Relaxed structures from a DFT study of an O vacancy near the interface of amorphous ZrO2 on amorphous Al2O3

They can include metastable forms and reference structures, such as a clean host or a free molecule. Learned potentials proposed many of the starting structures, and made any amorphous part.

A periodic cell (Al52O157Zr40, charge +2), relaxed in r2SCAN:
249
Lattice="11 0 0 0 11 0 0 0 23.5601" pbc="T T T"
O 0.626 4.547 0.097
Al 7.63 5.652 0.117
Al 3.284 7.17 0.069
Zr 0.051 6.626 0.182
Zr 4.536 2.199 0.383
O 3.648 5.418 0.538
O 7.234 7.305 0.452
Zr 1.196 9.605 0.535
O 2.34 0.278 0.616
O 9.525 3.108 0.57
Zr 8.066 1.77 0.791
O 8.902 10.939 0.897
O 10.223 8.416 1.005
Zr 8.107 8.993 1.017
Zr 4.566 9.968 1.072
O 1.693 7.615 1.201
O 4.411 7.756 1.426
O 0.814 1.993 1.659
O 7.288 4.942 1.677
O 6.44 9.945 1.752
Zr 5.215 5.731 1.949
O 4.416 1.034 1.993
O 4.897 3.622 1.979
O 10.103 5.887 2.059
Zr 10.965 3.845 2.188
O 0.771 9.906 2.475
O 7.036 1.534 2.573
O 3.295 9.87 2.642
Zr 2.112 0.681 2.802
O 1.568 4.364 3.1
Zr 10.575 8.117 3.085
O 8.534 9.016 3.08
Zr 2.938 7.954 3.292
O 3.869 6.141 3.404
O 6.595 6.71 3.389
Zr 8.23 5.337 3.451
Zr 5.228 2.369 3.568
O 9.489 3.642 3.62
Zr 7.365 10.759 3.672
O 1.189 7.123 3.869
O 3.364 1.583 4.142
O 9.124 0.74 4.152
O 6.909 3.857 4.219
O 9.344 6.973 4.389
O 1.025 0.796 4.508
O 5.971 9.476 4.458
O 4.41 3.889 4.683
Zr 2.659 4.963 4.662
Zr 7.413 7.911 4.887
Zr 8.385 2.483 5.026
O 10.841 8.974 4.995
O 6.558 1.318 5.082
O 3.379 8.401 5.177
Zr 10.438 10.873 5.518
O 8.359 9.758 5.583
O 1.827 3.372 5.669
O 7.503 5.923 5.669
Zr 2.399 1.398 6.045
Zr 5.798 4.71 6.009
Zr 10.863 7.151 6.087
O 1.566 5.922 6.151
Zr 4.753 9.416 6.211
O 4.202 0.388 6.299
O 10.032 1.948 6.291
O 10.166 5.168 6.303
O 4.123 5.88 6.427
O 7.699 3.425 6.714
O 6.506 8.269 6.676
O 1.343 10.847 6.788
O 4.867 3.207 7.205
Zr 0.718 4.104 7.217
Zr 5.765 1.382 7.542
Zr 8.473 5.216 7.544
O 1.076 8.072 7.466
O 9.323 7.353 7.605
Zr 7.831 9.672 7.579
O 9.946 10.439 7.552
O 7.794 0.784 7.699
Zr 2.853 6.886 7.692
O 1.56 2.309 7.939
O 6.41 5.27 7.98
O 3.738 8.728 7.991
O 5.839 10.313 7.958
Zr 9.573 1.583 8.289
O 10.007 3.709 8.431
O 1.518 5.435 8.537
Zr 0.769 9.871 8.473
O 3.966 0.981 8.867
Zr 5.099 4.17 9.069
O 6.165 2.378 9.298
O 4.095 6.039 9.409
O 8.435 9.297 9.488
O 0.018 0.708 9.554
O 8.639 5.583 9.558
Zr 4.318 10.048 9.582
Zr 2.258 1.776 9.824
O 3.219 3.634 9.767
Zr 9.502 7.447 9.899
O 2.202 10.422 9.867
O 8.968 2.156 10.148
O 0.087 8.707 10.055
O 5.807 8.509 10.152
O 2.312 7.413 10.282
Zr 2.128 5.336 10.486
Zr 9.66 4.039 10.611
O 0.865 3.686 10.677
O 5.835 10.967 10.705
O 5.599 4.023 11.107
O 10.718 6.041 11.087
Zr 4.503 7.267 11.056
Zr 7.311 9.64 11.169
Zr 5.673 1.886 11.276
Zr 10.204 0.847 11.52
O 3.732 1.615 11.499
O 3.704 9.113 11.472
O 8.504 7.844 11.566
Zr 1.578 8.953 11.586
O 1.319 1.441 11.812
O 8.219 0.375 11.965
O 8.284 4.452 12.108
O 6.216 6.574 12.141
Al 6.569 4.856 12.239
O 3.279 5.87 12.164
O 10.205 2.753 12.289
O 10.94 10.068 12.33
Al 0.918 3.167 12.424
Al 10.836 6.26 12.863
Al 2.777 1.196 12.968
O 1.185 7.428 13.045
O 6.447 2.063 13.106
Al 7.602 7.342 13.066
O 7.024 9.093 13.119
O 0.755 4.778 13.276
O 2.11 10.446 13.377
Al 8.11 1.34 13.573
O 2.211 2.83 13.681
O 9.175 6.31 13.663
Al 2.783 6.536 13.765
O 4.253 0.581 13.88
O 9.89 0.754 13.862
O 6.701 4.671 13.988
Al 8.468 4.532 14.051
O 3.559 8.156 14.071
Al 0.348 10.632 14.105
Al 3.589 9.94 14.356
O 8.706 2.823 14.489
O 4.446 5.937 14.549
Al 5.589 1.41 14.692
O 7.129 0.409 14.763
O 6.826 7.295 14.812
Al 6.928 9.66 14.792
Al 1.579 3.994 14.931
Al 10.261 2.057 15.142
Al 4.973 7.578 15.068
O 0.877 1.088 15.246
Al 5.431 4.687 15.165
O 2.114 5.734 15.315
O 5.051 3 15.384
O 5.253 9.426 15.355
O 10.887 3.768 15.535
O 10.84 9.609 15.475
O 8.293 9.115 15.777
O 8.467 5.222 15.892
O 2.944 10.489 15.907
Al 8.237 7.271 15.989
O 10.023 7.029 16.438
Al 2.152 1.061 16.471
O 9.612 1.135 16.52
O 5.25 0.938 16.609
O 2.251 2.935 16.559
Al 10.265 5.161 16.553
Al 9.321 10.34 16.577
O 4.25 7.37 16.765
Al 0.071 8.434 16.753
Al 2.597 6.483 16.928
O 5.817 4.868 16.955
Al 5.368 2.61 17.136
Al 4.299 10.547 17.064
O 7.191 2.799 17.299
Al 7.605 4.556 17.302
O 0.831 5.385 17.471
O 7.212 7.271 17.487
O 1.603 7.915 17.51
Al 8.388 1.59 17.656
O 7.912 10.911 17.767
Al 1.999 4.046 17.908
Al 5.495 7.775 17.939
O 10.286 9.59 17.935
O 2.958 0.444 18.039
O 9.548 4.41 18.064
O 3.287 5.301 18.138
O 5.331 9.541 18.17
O 4.542 3.137 18.63
Al 5.076 4.961 18.678
Al 6.838 10.196 18.906
O 7.394 5.019 19.021
O 8.967 2.094 19.222
Al 10.912 5.315 19.187
Al 7.746 6.919 19.189
O 0.971 3.757 19.301
O 5.527 6.694 19.342
Al 1.592 8.058 19.308
O 0.615 0.961 19.394
O 9.507 6.664 19.5
Al 10.67 10.481 19.452
O 7.515 8.752 19.616
Al 2.367 0.232 19.695
Al 8.66 3.835 19.651
O 1.115 6.45 19.914
O 1.198 9.655 19.851
O 3.112 7.845 20.134
O 6.621 0.421 20.203
O 2.619 1.915 20.428
Al 0.925 2.386 20.362
Al 3.894 3.154 20.441
O 5.241 4.524 20.506
Al 8.189 1.297 20.65
O 9.424 10.846 20.625
O 3.714 10.522 20.692
O 9.954 4.566 20.78
Al 2.595 6.266 20.948
O 7.699 3.1 20.96
O 7.493 6.852 21.149
Al 5.718 6.106 21.246
O 2.857 4.497 21.27
Al 9.375 6.349 21.273
Al 5.207 0.269 21.384
Al 7.283 8.678 21.367
Al 3.965 8.813 21.39
O 4.97 2.211 21.53
O 5.678 9.313 21.629
Al 6.271 3.468 21.838
O 0.29 2.487 22.037
O 4.356 6.981 21.981
O 10.475 7.431 22.081
O 8.361 1.164 22.395
O 8.394 9.317 22.517
Al 9.438 10.768 22.498
Al 10.215 3.84 22.621
O 6.336 5.09 22.624
O 1.92 6.414 22.596
O 9.202 5.418 22.914
O 0.166 10.967 22.949
Al 2.41 4.567 23.067
O 3.135 8.971 23.058
O 5.032 0.31 23.164
O 2.664 2.799 23.38
Al 1.199 1.579 23.468
O 6.466 2.699 23.489

A periodic cell (Al52O157Zr40, charge +1, net moment 1 μB), relaxed in r2SCAN:
249
Lattice="11 0 0 0 11 0 0 0 23.5601" pbc="T T T"
Al 7.647 5.687 0.017
O 0.663 4.531 0.149
Zr 10.957 6.58 0.146
Al 3.192 7.173 0.166
Zr 4.551 2.22 0.404
Zr 1.098 9.504 0.369
O 9.561 3.044 0.524
O 3.671 5.439 0.544
O 7.026 7.262 0.497
O 2.318 0.184 0.593
Zr 8.074 1.754 0.804
O 8.811 10.87 0.937
O 9.995 8.224 1.097
Zr 7.996 8.929 1.064
Zr 4.473 9.994 1.097
O 1.683 7.589 1.29
O 4.363 7.794 1.456
O 7.317 4.963 1.626
O 0.833 1.956 1.683
O 6.348 9.934 1.79
Zr 5.291 5.79 1.9
O 4.368 1.044 1.99
O 4.925 3.642 1.99
O 10.07 5.765 2.147
Zr 10.963 3.817 2.178
O 0.695 9.84 2.405
O 7.008 1.528 2.584
Zr 2.053 0.606 2.778
O 3.295 9.869 2.752
O 1.581 4.344 3.084
Zr 10.578 8.118 3.067
O 8.459 9.017 3.12
Zr 2.918 7.934 3.298
Zr 8.282 5.325 3.386
O 3.89 6.141 3.388
O 6.618 6.697 3.391
Zr 5.2 2.371 3.56
O 9.475 3.581 3.612
Zr 7.327 10.748 3.67
O 1.163 7.105 3.935
O 3.319 1.572 4.117
O 9.088 0.726 4.159
O 6.911 3.858 4.213
O 9.343 6.983 4.399
O 0.989 0.758 4.495
O 5.953 9.465 4.484
Zr 2.67 4.945 4.616
O 4.405 3.868 4.705
Zr 7.425 7.893 4.893
Zr 8.362 2.481 5.017
O 10.835 8.986 5.001
O 6.524 1.326 5.113
O 3.368 8.34 5.236
Zr 10.404 10.865 5.517
O 1.808 3.364 5.65
O 8.351 9.755 5.608
O 7.513 5.927 5.696
Zr 2.384 1.394 5.995
Zr 5.829 4.699 5.997
Zr 10.915 7.143 6.031
O 1.605 5.898 6.141
Zr 4.747 9.406 6.205
O 4.19 0.385 6.298
O 10.03 1.946 6.29
O 10.192 5.181 6.302
O 4.172 5.875 6.439
O 7.711 3.43 6.716
O 6.505 8.265 6.692
O 1.345 10.852 6.787
O 4.883 3.212 7.212
Zr 0.741 4.112 7.208
O 1.092 8.066 7.446
Zr 5.772 1.379 7.502
Zr 8.493 5.239 7.538
Zr 2.891 6.887 7.643
O 9.328 7.361 7.625
Zr 7.829 9.655 7.586
O 9.948 10.437 7.564
O 7.796 0.779 7.695
O 1.589 2.322 7.935
O 6.438 5.268 7.992
O 3.752 8.725 8.015
O 5.84 10.317 7.961
Zr 9.569 1.59 8.273
O 10.028 3.719 8.429
Zr 0.78 9.865 8.444
O 1.559 5.448 8.529
O 3.981 0.978 8.868
Zr 5.13 4.174 9.06
O 6.178 2.371 9.287
O 4.119 6.046 9.416
O 0.032 0.722 9.539
O 8.456 9.316 9.509
O 8.653 5.591 9.566
Zr 4.34 10.053 9.576
Zr 2.288 1.781 9.794
O 3.245 3.637 9.777
Zr 9.518 7.457 9.89
O 2.214 10.414 9.865
O 0.11 8.704 10.046
O 8.975 2.171 10.144
O 5.841 8.507 10.162
O 2.337 7.417 10.319
Zr 2.162 5.345 10.469
Zr 9.678 4.056 10.601
O 0.878 3.717 10.67
O 5.859 10.964 10.72
O 5.65 4.036 11.103
O 10.734 6.061 11.092
Zr 4.531 7.27 11.055
Zr 7.338 9.64 11.181
Zr 5.718 1.893 11.257
Zr 10.228 0.862 11.488
O 3.777 1.625 11.49
O 3.736 9.123 11.479
O 8.522 7.849 11.579
Zr 1.606 8.97 11.555
O 1.349 1.46 11.79
O 8.247 0.386 11.967
O 8.322 4.478 12.125
Al 6.606 4.868 12.249
O 3.317 5.867 12.177
O 6.237 6.59 12.178
O 10.226 2.755 12.274
O 10.966 10.092 12.31
Al 0.935 3.18 12.403
Al 2.811 1.224 12.941
Al 10.864 6.278 12.863
O 6.487 2.092 13.104
Al 7.641 7.348 13.09
O 1.222 7.438 13.054
O 7.056 9.094 13.15
O 0.757 4.78 13.281
O 2.145 10.475 13.353
Al 8.156 1.375 13.56
O 2.233 2.849 13.658
O 9.209 6.33 13.686
Al 2.813 6.561 13.75
O 4.28 0.622 13.892
O 9.921 0.783 13.867
O 6.744 4.71 14.005
Al 8.508 4.569 14.079
O 3.614 8.175 14.072
Al 0.375 10.66 14.067
Al 3.613 9.965 14.318
O 8.747 2.857 14.488
O 4.47 5.951 14.602
Al 5.641 1.448 14.683
O 7.182 0.434 14.755
Al 6.975 9.689 14.805
Al 1.592 4.015 14.902
O 6.858 7.314 14.877
Al 10.297 2.092 15.143
Al 5.023 7.602 15.072
O 0.915 1.099 15.236
Al 5.501 4.725 15.207
O 2.12 5.756 15.3
O 5.133 3.034 15.413
O 5.291 9.475 15.375
O 10.854 9.612 15.394
O 10.92 3.8 15.567
O 8.311 9.137 15.822
O 8.497 5.249 15.947
O 2.99 10.478 15.89
Al 8.264 7.289 16.073
Al 2.243 1.082 16.401
O 9.639 1.2 16.526
O 2.301 2.956 16.496
O 10.058 7.063 16.471
Al 9.341 10.41 16.544
O 5.32 0.952 16.587
Al 10.294 5.189 16.612
Al 0.096 8.483 16.697
Al 2.71 6.506 16.841
O 4.329 7.412 16.763
O 5.875 4.922 17.001
Al 4.428 10.498 16.965
Al 5.431 2.612 17.158
O 7.232 2.853 17.396
Al 7.659 4.631 17.417
O 1.662 7.916 17.412
O 0.824 5.39 17.56
O 7.327 7.244 17.63
Al 8.439 1.633 17.703
O 10.368 9.713 17.839
O 7.954 10.95 17.771
Al 2.008 4.037 17.862
O 3.059 0.488 17.979
Al 5.591 7.743 17.975
O 9.561 4.429 18.112
O 3.269 5.317 18.074
O 5.421 9.528 18.156
O 4.522 3.157 18.591
Al 5.014 4.983 18.648
Al 6.91 10.195 18.921
O 7.513 5.091 19.149
O 0.998 3.586 19.213
Al 1.628 7.903 19.166
O 9.05 2.068 19.272
Al 10.92 5.14 19.305
O 5.336 6.659 19.31
Al 7.94 6.912 19.408
Al 10.61 10.343 19.506
Al 2.643 0.482 19.656
O 0.837 0.613 19.68
O 9.706 6.741 19.688
O 7.642 8.799 19.669
Al 8.697 3.822 19.761
O 0.438 8.866 19.962
O 1.132 6.382 20.059
O 3.034 7.959 20.133
O 6.623 0.433 20.186
O 2.667 2.046 20.405
Al 0.906 2.309 20.412
Al 3.948 3.23 20.466
O 5.277 4.502 20.458
Al 8.197 1.274 20.681
O 3.712 10.563 20.697
O 9.407 10.837 20.665
O 10.103 4.283 20.757
Al 10.773 7.478 20.936
O 7.693 3.039 20.977
Al 2.729 6.311 21.056
O 7.257 6.915 21.139
Al 5.694 6.093 21.205
O 2.911 4.53 21.3
Al 5.253 0.276 21.418
Al 7.233 8.65 21.399
Al 3.953 8.835 21.408
O 4.986 2.216 21.536
O 5.652 9.364 21.61
Al 6.294 3.452 21.865
O 4.3 6.972 21.906
O 0.37 2.467 22.086
O 8.261 1.067 22.426
O 0.139 8.325 22.454
O 8.391 9.215 22.549
Al 10.248 3.892 22.585
O 6.299 5.068 22.611
O 1.911 6.391 22.632
Al 9.389 10.711 22.564
O 0.076 0.06 23.04
O 9.274 5.441 23.014
O 3.119 8.942 23.048
Al 2.417 4.559 23.106
O 5.019 0.316 23.182
O 2.689 2.788 23.407
Al 1.185 1.542 23.503
O 6.488 2.695 23.509

A periodic cell (Al52O157Zr40, charge +1, net moment 1 μB), relaxed in r2SCAN:
249
Lattice="11 0 0 0 11 0 0 0 23.5601" pbc="T T T"
Zr 10.922 6.599 0.131
Al 3.171 7.206 0.145
O 0.657 4.561 0.166
Zr 4.569 2.253 0.434
Zr 1.042 9.499 0.396
O 6.985 7.228 0.483
O 2.264 0.176 0.592
O 9.581 3.06 0.581
O 3.647 5.482 0.552
Zr 8.101 1.747 0.853
O 9.975 8.253 1.093
Zr 7.944 8.894 1.103
Zr 4.412 10.014 1.065
O 1.645 7.599 1.272
O 4.321 7.822 1.435
O 8.58 10.894 1.377
O 7.315 4.961 1.61
O 0.833 1.976 1.711
O 6.251 9.861 1.769
Zr 5.286 5.821 1.895
O 4.332 1.066 1.984
O 4.924 3.673 1.988
O 10.049 5.79 2.131
Zr 10.945 3.835 2.204
O 0.671 9.824 2.422
O 6.935 1.6 2.589
O 3.266 9.89 2.739
Zr 2.034 0.615 2.795
O 1.58 4.362 3.078
Zr 10.573 8.073 3.07
O 8.423 8.941 3.141
Zr 2.905 7.951 3.281
Zr 8.247 5.328 3.393
O 3.888 6.167 3.384
O 6.605 6.708 3.376
Zr 7.369 10.777 3.527
Zr 5.174 2.395 3.586
O 9.455 3.593 3.622
O 1.177 7.069 3.918
O 3.296 1.59 4.122
O 9.066 0.73 4.18
O 6.894 3.884 4.226
O 9.345 6.961 4.412
O 0.968 0.763 4.499
O 5.993 9.529 4.472
Zr 2.641 4.989 4.615
O 4.38 3.909 4.704
Zr 7.42 7.925 4.887
Zr 8.336 2.486 5.036
O 10.857 8.967 4.988
O 6.493 1.374 5.117
O 3.37 8.387 5.192
Zr 10.393 10.844 5.521
O 1.793 3.386 5.642
O 8.407 9.706 5.629
O 7.491 5.947 5.701
Zr 2.36 1.41 5.998
Zr 5.797 4.74 6.001
Zr 10.886 7.141 6.054
O 1.584 5.913 6.166
Zr 4.747 9.434 6.17
O 4.168 0.409 6.295
O 10.028 1.951 6.287
O 10.176 5.168 6.301
O 4.15 5.915 6.445
O 7.691 3.432 6.729
O 6.485 8.29 6.68
O 1.332 10.852 6.781
O 4.854 3.232 7.206
Zr 0.73 4.112 7.209
Zr 5.766 1.398 7.46
Zr 8.476 5.231 7.536
O 1.08 8.07 7.46
O 9.338 7.336 7.63
Zr 7.815 9.672 7.575
O 9.944 10.444 7.572
O 7.792 0.788 7.653
Zr 2.869 6.897 7.683
O 1.597 2.325 7.929
O 5.827 10.343 7.944
O 6.418 5.278 7.996
O 3.746 8.74 7.998
Zr 9.562 1.589 8.259
O 10.015 3.711 8.426
Zr 0.779 9.871 8.443
O 1.555 5.426 8.546
O 3.981 0.988 8.879
Zr 5.112 4.172 9.055
O 6.177 2.378 9.257
O 4.107 6.033 9.417
O 0.036 0.731 9.527
O 8.453 9.299 9.489
O 8.639 5.576 9.564
Zr 4.336 10.054 9.561
Zr 2.279 1.77 9.796
O 3.239 3.624 9.829
Zr 9.522 7.44 9.873
O 2.214 10.408 9.861
O 0.1 8.71 10.044
O 8.956 2.156 10.132
O 5.834 8.501 10.145
O 2.321 7.407 10.274
Zr 2.135 5.332 10.491
O 0.851 3.685 10.644
Zr 9.661 4.036 10.591
O 5.871 10.95 10.698
Zr 4.53 7.256 11.042
O 5.641 4.024 11.098
O 10.74 6.053 11.065
Zr 5.699 1.879 11.21
Zr 7.338 9.616 11.157
Zr 10.22 0.84 11.464
O 3.779 1.55 11.509
Zr 1.6 8.946 11.54
O 3.722 9.096 11.48
O 8.524 7.822 11.559
O 1.336 1.424 11.783
O 8.247 0.358 11.951
O 8.313 4.455 12.12
Al 6.598 4.851 12.246
O 3.307 5.907 12.183
O 6.235 6.574 12.168
O 10.209 2.719 12.268
O 10.966 10.082 12.302
Al 0.916 3.159 12.377
Al 10.854 6.267 12.841
Al 2.785 1.214 12.952
O 1.206 7.439 13.032
O 6.466 2.058 13.067
Al 7.644 7.318 13.075
O 7.079 9.065 13.127
O 0.735 4.765 13.222
O 2.124 10.454 13.42
Al 8.148 1.354 13.534
O 2.239 2.865 13.582
O 9.201 6.308 13.67
Al 2.802 6.575 13.772
O 9.884 0.756 13.873
O 4.209 0.63 14.002
O 6.745 4.713 14.005
Al 0.342 10.651 14.047
Al 8.507 4.554 14.08
O 3.583 8.182 14.164
Al 3.539 9.961 14.419
O 8.719 2.836 14.478
Al 5.653 1.446 14.636
O 4.464 5.916 14.603
O 7.16 0.409 14.727
Al 7.015 9.653 14.765
Al 1.607 4.004 14.875
O 6.855 7.323 14.89
Al 10.286 2.097 15.117
Al 4.992 7.544 15.136
O 0.921 1.104 15.156
Al 5.513 4.711 15.222
O 2.066 5.75 15.238
O 5.327 9.465 15.35
O 5.235 2.999 15.425
O 10.847 9.624 15.396
O 10.915 3.798 15.528
O 8.301 9.151 15.853
O 8.494 5.231 15.968
Al 8.25 7.295 16.094
O 3.081 10.514 16.115
O 2.435 3.015 16.234
Al 2.255 1.159 16.293
O 10.03 7.089 16.416
O 9.672 1.207 16.528
Al 9.367 10.416 16.542
Al 10.303 5.197 16.581
O 5.381 0.927 16.678
Al 0.099 8.473 16.682
O 4.379 7.385 16.81
Al 4.723 10.35 16.808
Al 2.377 6.248 16.928
O 5.898 4.861 17.041
Al 5.54 2.596 17.155
O 1.673 7.932 17.381
O 7.296 2.849 17.478
Al 7.695 4.641 17.472
O 0.785 5.548 17.503
Al 8.519 1.637 17.749
O 7.354 7.208 17.674
O 10.401 9.719 17.833
O 8.012 10.961 17.812
O 2.614 1.27 18.02
Al 2.626 3.315 17.967
O 3.238 5.16 18.049
Al 5.614 7.708 18.001
O 9.643 4.398 18.111
O 5.512 9.512 18.169
O 4.431 3.102 18.5
Al 4.941 4.991 18.616
O 1.2 3.516 19.037
Al 6.975 10.207 18.97
Al 0.181 5.03 19.135
Al 1.664 7.931 19.125
O 7.609 5.079 19.214
O 9.116 2.062 19.326
O 5.332 6.626 19.33
Al 7.97 6.91 19.464
Al 10.651 10.349 19.485
Al 2.549 0.658 19.671
O 7.645 8.792 19.725
O 0.769 0.669 19.826
Al 8.841 3.846 19.774
O 9.696 6.761 19.76
O 1.182 6.385 20.012
O 0.49 8.882 19.954
O 3.059 7.982 20.107
O 6.669 0.47 20.222
Al 0.798 2.467 20.442
O 5.253 4.462 20.391
O 3.706 10.64 20.549
O 2.606 2.133 20.585
O 9.384 10.774 20.606
Al 8.248 1.288 20.738
Al 3.902 3.281 20.665
O 10.389 4.129 20.677
Al 10.815 7.465 20.901
O 7.861 3.081 21.077
Al 2.728 6.355 21.063
Al 5.667 6.069 21.178
O 7.221 6.915 21.182
Al 5.233 0.304 21.388
O 2.905 4.589 21.377
Al 7.186 8.646 21.441
Al 3.922 8.885 21.37
O 5.038 2.231 21.531
O 5.612 9.405 21.571
Al 6.376 3.416 21.876
O 4.294 6.986 21.899
O 0.352 2.432 22.171
O 0.026 8.362 22.424
Al 9.458 10.605 22.39
O 8.369 0.99 22.493
Al 10.272 3.865 22.63
O 6.268 5.03 22.581
O 1.874 6.452 22.618
O 8.315 9.265 22.617
O 9.254 5.396 22.931
O 3.08 8.97 23.002
O 10.971 0.049 23.149
O 4.946 0.337 23.146
Al 2.402 4.59 23.162
O 2.705 2.818 23.439
Al 1.173 1.544 23.543
O 6.527 2.652 23.504
Al 7.629 5.659 23.545

A periodic cell (Al52O157Zr40), relaxed in r2SCAN:
249
Lattice="11 0 0 0 11 0 0 0 23.5601" pbc="T T T"
O 0.659 4.499 0.125
Al 3.225 7.125 0.09
Zr 10.988 6.551 0.17
Zr 4.556 2.252 0.422
Zr 1.063 9.468 0.383
O 9.554 3.088 0.515
O 3.683 5.388 0.525
O 7.077 7.282 0.49
O 2.259 0.153 0.565
Zr 8.063 1.792 0.805
Zr 4.461 9.972 1.042
O 10.072 8.293 1.061
Zr 8.026 8.939 1.072
O 1.633 7.544 1.268
O 4.348 7.751 1.409
O 8.583 10.948 1.378
O 7.397 4.986 1.605
O 0.809 1.938 1.663
O 6.287 9.826 1.77
Zr 5.308 5.767 1.868
O 4.292 1.062 1.985
O 4.954 3.658 2.011
O 10.196 5.862 2.12
Zr 10.976 3.803 2.161
O 0.734 9.81 2.392
O 6.918 1.599 2.561
O 3.304 9.854 2.7
Zr 2.066 0.593 2.761
O 1.589 4.306 3.082
Zr 10.619 8.042 3.064
O 8.482 8.946 3.122
Zr 2.957 7.916 3.262
Zr 8.254 5.331 3.419
O 3.914 6.119 3.368
O 6.621 6.698 3.379
Zr 7.402 10.792 3.489
Zr 5.175 2.369 3.595
O 9.475 3.597 3.578
O 1.234 7.052 3.92
O 3.301 1.572 4.124
O 9.091 0.729 4.176
O 6.926 3.898 4.228
O 9.372 6.949 4.4
O 0.989 0.738 4.477
O 6.04 9.55 4.466
Zr 2.654 4.973 4.613
O 4.397 3.888 4.721
Zr 7.446 7.94 4.873
Zr 8.364 2.486 5.032
O 10.896 8.953 4.97
O 6.53 1.381 5.095
O 3.431 8.389 5.157
Zr 10.417 10.831 5.522
O 8.459 9.689 5.639
O 1.814 3.378 5.654
O 7.514 5.958 5.702
Zr 2.366 1.395 5.994
Zr 5.815 4.743 6.01
Zr 10.91 7.142 6.069
O 1.611 5.911 6.169
Zr 4.778 9.446 6.164
O 4.188 0.418 6.298
O 10.043 1.939 6.286
O 10.201 5.163 6.296
O 4.172 5.918 6.447
O 7.722 3.441 6.723
O 6.511 8.302 6.668
O 1.336 10.843 6.779
O 4.889 3.239 7.224
Zr 0.752 4.116 7.224
Zr 5.777 1.405 7.512
Zr 8.499 5.235 7.538
O 1.106 8.079 7.461
O 9.375 7.33 7.63
Zr 7.838 9.685 7.58
O 9.962 10.45 7.583
O 7.811 0.799 7.677
Zr 2.893 6.903 7.691
O 1.587 2.315 7.938
O 5.847 10.343 7.948
O 6.439 5.28 7.997
O 3.764 8.749 7.981
Zr 9.595 1.594 8.275
O 10.035 3.72 8.432
O 1.553 5.452 8.549
Zr 0.791 9.874 8.471
O 3.993 0.994 8.879
Zr 5.135 4.18 9.08
O 6.189 2.382 9.296
O 4.124 6.048 9.428
O 8.452 9.292 9.489
O 0.045 0.729 9.554
O 8.647 5.584 9.563
Zr 4.344 10.058 9.567
Zr 2.285 1.784 9.816
O 3.246 3.642 9.788
Zr 9.528 7.446 9.89
O 2.227 10.43 9.862
O 8.986 2.169 10.144
O 0.111 8.712 10.059
O 5.834 8.509 10.155
O 2.341 7.429 10.288
Zr 2.154 5.348 10.491
Zr 9.664 4.054 10.614
O 0.882 3.703 10.666
O 5.864 10.961 10.709
O 5.625 4.024 11.125
O 10.731 6.045 11.079
Zr 4.524 7.28 11.07
Zr 7.341 9.631 11.172
Zr 5.704 1.883 11.275
Zr 10.221 0.875 11.509
O 3.767 1.601 11.509
O 3.732 9.127 11.477
O 8.525 7.826 11.565
Zr 1.607 8.972 11.591
O 1.345 1.457 11.807
O 8.232 0.391 11.954
O 8.294 4.46 12.121
O 3.292 5.9 12.183
O 6.231 6.583 12.173
O 10.23 2.774 12.289
Al 6.581 4.859 12.27
O 10.972 10.108 12.31
Al 0.944 3.185 12.407
Al 10.838 6.276 12.853
Al 2.801 1.221 12.977
O 1.176 7.452 13.022
O 6.447 2.06 13.121
Al 7.636 7.336 13.092
O 7.098 9.088 13.124
O 0.776 4.804 13.254
O 2.136 10.473 13.409
Al 8.118 1.355 13.565
O 2.233 2.875 13.654
O 9.191 6.306 13.669
Al 2.775 6.566 13.781
O 9.894 0.784 13.854
O 4.237 0.64 13.955
O 6.711 4.685 14.019
Al 8.478 4.563 14.109
O 3.513 8.171 14.116
Al 0.364 10.672 14.084
Al 3.605 9.967 14.441
O 8.7 2.843 14.478
O 4.446 5.936 14.585
Al 5.619 1.408 14.749
O 7.167 0.407 14.76
Al 6.934 9.659 14.786
Al 1.564 4.066 14.901
O 6.843 7.298 14.862
Al 10.259 2.115 15.126
Al 4.966 7.593 15.082
O 0.883 1.155 15.209
Al 5.464 4.713 15.232
O 5.259 9.419 15.245
O 2.075 5.802 15.314
O 10.818 9.625 15.393
O 5.115 3.009 15.462
O 10.857 3.844 15.518
O 8.269 9.135 15.812
O 8.464 5.248 15.953
O 2.954 10.566 15.989
Al 8.219 7.301 16.088
Al 2.223 1.236 16.352
O 2.251 3.096 16.403
O 9.606 1.21 16.511
O 10.017 7.067 16.451
Al 9.296 10.414 16.509
O 5.343 0.893 16.646
Al 10.271 5.212 16.617
Al 0.065 8.477 16.709
O 4.284 7.401 16.782
Al 2.589 6.529 16.933
O 5.86 4.962 17.005
Al 5.406 2.566 17.199
Al 4.205 10.66 17.263
O 7.206 2.861 17.382
Al 7.626 4.634 17.418
O 1.624 7.971 17.4
O 0.82 5.411 17.545
O 7.284 7.285 17.644
Al 8.406 1.638 17.692
O 10.285 9.7 17.806
O 7.933 10.959 17.78
O 3.085 1.014 17.925
Al 2.001 4.063 17.857
Al 5.536 7.778 17.98
O 9.549 4.437 18.118
O 3.259 5.317 18.111
O 5.396 9.567 18.181
O 4.57 3.191 18.63
Al 5.01 5.008 18.665
Al 2.098 8.883 18.926
Al 6.893 10.211 18.936
O 1.001 3.586 19.197
O 7.482 5.095 19.152
O 8.963 2.091 19.272
Al 10.921 5.128 19.311
O 5.335 6.688 19.338
Al 7.888 6.939 19.418
Al 10.614 10.406 19.395
Al 2.587 0.367 19.519
O 0.739 0.732 19.577
O 9.651 6.785 19.637
O 7.579 8.813 19.721
Al 8.667 3.835 19.765
O 0.536 9.002 19.883
O 6.604 0.434 20.238
O 1.004 6.23 20.206
O 2.952 7.93 20.165
O 2.676 1.962 20.407
Al 0.952 2.311 20.391
Al 3.92 3.196 20.453
O 5.267 4.518 20.506
O 9.363 10.836 20.539
Al 10.904 7.559 20.611
Al 8.153 1.31 20.697
O 10.074 4.254 20.763
O 3.714 10.598 20.768
O 7.689 3.058 21.038
Al 2.601 6.307 20.977
Al 5.649 6.119 21.233
O 7.239 6.916 21.183
O 2.89 4.507 21.28
Al 3.907 8.843 21.403
Al 5.214 0.301 21.451
Al 7.195 8.652 21.452
O 4.972 2.237 21.566
O 5.615 9.346 21.717
Al 6.255 3.499 21.863
O 4.251 6.974 21.94
O 0.364 2.416 22.077
O 10.983 8.046 22.317
Al 9.452 10.659 22.299
O 8.365 1.028 22.462
Al 10.254 3.856 22.558
O 1.896 6.341 22.649
O 8.367 9.299 22.583
O 6.29 5.099 22.657
O 9.348 5.505 22.966
O 0.004 10.961 23.036
Al 2.424 4.536 23.068
O 3.05 8.924 23.054
O 5.05 0.36 23.223
O 2.679 2.767 23.413
Al 1.194 1.532 23.485
O 6.493 2.712 23.499
Al 7.69 5.718 23.541
